Relaxed structures from a DFT study of these cases:
- Sn in place of one Ru atom 0.2 Å below the Ru/Si-terminated CsCl-type RuSi(110) surface
- Sn in place of one Ru atom 2.2 Å below the Ru/Si-terminated CsCl-type RuSi(110) surface
- Sn in place of one Ru atom 4.2 Å below the Ru/Si-terminated CsCl-type RuSi(110) surface

They can include metastable forms, forms that only their symmetry keeps from distorting, and reference structures, such as a clean host or a free molecule. Many lattices were held, and may come from another functional. Learned potentials proposed many of the starting structures, and made any amorphous part.

A slab (35 Ru, 36 Si and 1 Sn atoms), relaxed in rev-vdW-DF2 with the first 24 atoms held:
72
Lattice="8.7915 0 0 -2.9305 8.2887 0 0 0 23.9" pbc="T T F"
Ru 4.396 0 5.5
Si 1.954 0.691 5.5
Ru -0.488 1.381 5.5
Si 5.861 2.072 5.5
Ru 3.419 2.763 5.5
Si 0.977 3.454 5.5
Ru -1.465 4.144 5.5
Si 4.884 4.835 5.5
Ru 2.442 5.526 5.5
Si 0 6.216 5.5
Ru -2.442 6.907 5.5
Si 3.907 7.598 5.5
Si 0 0 7.572
Ru 6.349 0.691 7.572
Si 3.907 1.381 7.572
Ru 1.465 2.072 7.572
Si -0.977 2.763 7.572
Ru 5.373 3.454 7.572
Si 2.93 4.144 7.572
Ru 0.488 4.835 7.572
Si -1.954 5.526 7.572
Ru 4.396 6.216 7.572
Si 1.954 6.907 7.572
Ru -0.489 7.598 7.572
Ru 4.398 0.002 9.628
Si 1.952 0.698 9.644
Ru 8.291 1.377 9.62
Si 5.86 2.073 9.642
Ru 3.43 2.769 9.626
Si 0.977 3.449 9.647
Ru -1.466 4.146 9.634
Si 4.882 4.837 9.644
Ru 2.441 5.527 9.637
Ru 6.346 6.906 9.635
Si 3.908 7.601 9.642
Si 0 6.218 9.66
Si 0.02 0.009 11.728
Ru 6.353 0.696 11.703
Si 3.892 1.374 11.726
Ru 1.46 2.072 11.65
Si -0.966 2.77 11.725
Ru 5.371 3.457 11.712
Si 2.914 4.137 11.728
Ru 0.478 4.83 11.708
Si -1.95 5.525 11.722
Ru 4.391 6.217 11.715
Si 1.953 6.906 11.722
Ru -0.472 7.602 11.694
Ru -0.422 1.392 13.726
Ru 3.349 2.716 13.721
Ru 2.412 5.501 13.75
Ru -2.405 6.916 13.724
Ru 1.479 8.282 13.749
Si 5.858 2.068 13.827
Ru 7.328 4.133 13.766
Si 4.895 4.846 13.81
Si -0.001 6.225 13.81
Si 3.9 7.6 13.822
Si 0.994 3.388 13.94
Si 1.935 0.744 13.966
Ru 5.263 3.448 15.749
Ru 4.421 6.233 15.736
Ru 6.423 0.715 15.763
Ru 0.48 4.8 15.82
Ru -0.455 7.568 15.785
Si 3.951 1.325 15.853
Si 7.657 2.84 15.925
Si 2.945 4.263 15.918
Si -2.887 8.267 15.854
Si 6.811 5.489 16.006
Si 2.004 6.906 16.013
Sn 1.184 2.731 17.592

A slab (35 Ru, 36 Si and 1 Sn atoms), relaxed in rev-vdW-DF2 with the first 24 atoms held:
72
Lattice="8.7915 0 0 -2.9305 8.2887 0 0 0 23.9" pbc="T T F"
Ru 4.396 0 5.5
Si 1.954 0.691 5.5
Ru -0.488 1.381 5.5
Si 5.861 2.072 5.5
Ru 3.419 2.763 5.5
Si 0.977 3.454 5.5
Ru -1.465 4.144 5.5
Si 4.884 4.835 5.5
Ru 2.442 5.526 5.5
Si 0 6.216 5.5
Ru -2.442 6.907 5.5
Si 3.907 7.598 5.5
Si 0 0 7.572
Ru 6.349 0.691 7.572
Si 3.907 1.381 7.572
Ru 1.465 2.072 7.572
Si -0.977 2.763 7.572
Ru 5.373 3.454 7.572
Si 2.93 4.144 7.572
Ru 0.488 4.835 7.572
Si -1.954 5.526 7.572
Ru 4.396 6.216 7.572
Si 1.954 6.907 7.572
Ru -0.489 7.598 7.572
Si 1.959 0.69 9.64
Ru -0.477 1.373 9.632
Si 5.857 2.073 9.644
Si 0.982 3.458 9.644
Ru -1.465 4.144 9.644
Si 4.879 4.831 9.644
Si 0.004 6.215 9.644
Ru 6.338 6.915 9.632
Si 3.902 7.598 9.64
Ru 4.396 0 9.651
Ru 3.423 2.764 9.652
Ru 2.438 5.525 9.652
Si -0.947 2.695 11.624
Si 6.808 5.594 11.624
Ru 6.36 0.7 11.721
Si 3.918 1.383 11.727
Ru 1.477 2.076 11.735
Ru 5.419 3.474 11.748
Si 2.93 4.144 11.726
Ru 0.442 4.815 11.748
Ru 4.383 6.212 11.735
Si 1.942 6.906 11.727
Ru -0.5 7.588 11.721
Si 0 0 11.78
Ru 4.396 0 13.75
Ru -0.491 1.42 13.767
Ru 3.483 2.77 13.764
Ru 2.377 5.519 13.764
Ru 6.352 6.869 13.766
Si 1.954 0.689 13.871
Si 5.809 1.93 13.879
Si 1.144 3.392 13.872
Si 4.716 4.896 13.872
Si 0.052 6.359 13.879
Si 3.907 7.599 13.87
Sn -1.465 4.144 13.967
Ru 6.348 0.676 15.826
Ru 1.503 2.085 15.818
Ru 5.466 3.478 15.784
Ru 0.395 4.81 15.784
Ru 4.358 6.203 15.818
Ru -0.486 7.612 15.826
Si 0 -0.001 15.996
Si 3.934 1.429 16.015
Si 2.931 4.144 15.98
Si 1.927 6.859 16.015
Si -0.869 2.473 16.398
Si 6.731 5.815 16.398

A slab (35 Ru, 36 Si and 1 Sn atoms), relaxed in rev-vdW-DF2 with the first 24 atoms held:
72
Lattice="8.7915 0 0 -2.9305 8.2887 0 0 0 23.9" pbc="T T F"
Ru 4.396 0 5.5
Si 1.954 0.691 5.5
Ru -0.488 1.381 5.5
Si 5.861 2.072 5.5
Ru 3.419 2.763 5.5
Si 0.977 3.454 5.5
Ru -1.465 4.144 5.5
Si 4.884 4.835 5.5
Ru 2.442 5.526 5.5
Si 0 6.216 5.5
Ru -2.442 6.907 5.5
Si 3.907 7.598 5.5
Si 0 0 7.572
Ru 6.349 0.691 7.572
Si 3.907 1.381 7.572
Ru 1.465 2.072 7.572
Si -0.977 2.763 7.572
Ru 5.373 3.454 7.572
Si 2.93 4.144 7.572
Ru 0.488 4.835 7.572
Si -1.954 5.526 7.572
Ru 4.396 6.216 7.572
Si 1.954 6.907 7.572
Ru -0.489 7.598 7.572
Si 1.949 0.689 9.646
Ru -0.488 1.38 9.619
Si 5.873 2.065 9.63
Ru 3.42 2.762 9.628
Si 0.967 3.445 9.634
Ru -1.464 4.144 9.642
Si 4.885 4.853 9.63
Ru 2.43 5.522 9.632
Si -0.009 6.219 9.641
Ru -2.422 6.905 9.641
Si 3.912 7.6 9.646
Ru 1.458 8.284 9.632
Ru 6.355 0.705 11.67
Si 3.891 1.382 11.703
Ru 1.439 2.064 11.685
Ru 5.377 3.467 11.699
Si 2.924 4.159 11.707
Ru 0.469 4.839 11.734
Ru 4.402 6.216 11.67
Si 1.968 6.939 11.726
Ru -0.469 7.6 11.738
Si 5.855 8.281 11.71
Si 7.783 2.843 11.792
Si 6.851 5.457 11.821
Ru 8.252 1.423 13.722
Ru 3.368 2.804 13.686
Ru 2.472 5.582 13.709
Ru 6.292 6.947 13.713
Ru 4.474 0.098 13.76
Si 1.99 0.714 13.79
Si 5.899 2.198 13.75
Si 0.901 3.471 13.793
Si 5.003 4.798 13.789
Si -0.112 6.102 13.824
Si 3.899 7.606 13.835
Ru 1.45 2.063 15.722
Ru 5.306 3.397 15.736
Ru 0.547 4.826 15.738
Ru -0.435 7.605 15.713
Si 0.08 0.006 15.826
Ru 6.438 0.737 15.842
Si -0.994 2.849 15.759
Si 2.898 4.113 15.838
Ru 4.311 6.181 15.835
Si 1.919 6.921 15.775
Si 3.887 1.375 15.926
Sn -1.937 5.489 16.668
Si 3.851 7.612 17.657

A slab (35 Ru, 36 Si and 1 Sn atoms), relaxed in rev-vdW-DF2 with the first 24 atoms held:
72
Lattice="8.7915 0 0 -2.9305 8.2887 0 0 0 23.9" pbc="T T F"
Ru 4.396 0 5.5
Si 1.954 0.691 5.5
Ru -0.488 1.381 5.5
Si 5.861 2.072 5.5
Ru 3.419 2.763 5.5
Si 0.977 3.454 5.5
Ru -1.465 4.144 5.5
Si 4.884 4.835 5.5
Ru 2.442 5.526 5.5
Si 0 6.216 5.5
Ru -2.442 6.907 5.5
Si 3.907 7.598 5.5
Si 0 0 7.572
Ru 6.349 0.691 7.572
Si 3.907 1.381 7.572
Ru 1.465 2.072 7.572
Si -0.977 2.763 7.572
Ru 5.373 3.454 7.572
Si 2.93 4.144 7.572
Ru 0.488 4.835 7.572
Si -1.954 5.526 7.572
Ru 4.396 6.216 7.572
Si 1.954 6.907 7.572
Ru -0.489 7.598 7.572
Si 1.922 0.772 9.537
Si 0.032 6.134 9.537
Si 5.853 2.065 9.644
Si 4.892 4.842 9.644
Si 3.907 7.598 9.636
Ru 8.293 1.379 9.665
Ru 3.42 2.764 9.663
Si 0.977 3.453 9.693
Ru 7.325 4.143 9.663
Ru 2.452 5.528 9.665
Ru -2.416 6.915 9.671
Ru 1.439 8.28 9.67
Ru 6.304 0.694 11.74
Ru 1.464 2.046 11.729
Ru 5.372 3.453 11.748
Ru 0.489 4.861 11.728
Ru 4.44 6.212 11.741
Si 8.627 0.055 11.778
Si 3.962 1.515 11.779
Si -0.964 2.768 11.78
Si 2.917 4.138 11.78
Si 6.782 5.391 11.779
Si 2.117 6.851 11.778
Sn -0.489 7.597 11.793
Ru -0.489 1.382 13.799
Ru 3.392 2.756 13.804
Ru -1.439 4.149 13.804
Ru 2.442 5.522 13.799
Ru -2.386 6.926 13.762
Ru 1.409 8.267 13.763
Si 5.85 2.06 13.922
Si 4.894 4.844 13.922
Si 3.907 7.596 13.929
Si 0.977 3.452 13.951
Si 1.915 0.779 14.097
Si 0.038 6.126 14.096
Ru 6.331 0.687 15.841
Ru 5.372 3.452 15.835
Ru 4.412 6.217 15.841
Ru 1.435 2.105 15.937
Ru 0.518 4.799 15.936
Ru -0.489 7.596 15.908
Si 8.774 0.01 16.071
Si 3.898 1.4 16.071
Si 7.784 2.76 16.119
Si 2.96 4.144 16.119
Si -1.946 5.504 16.072
Si 1.97 6.894 16.07
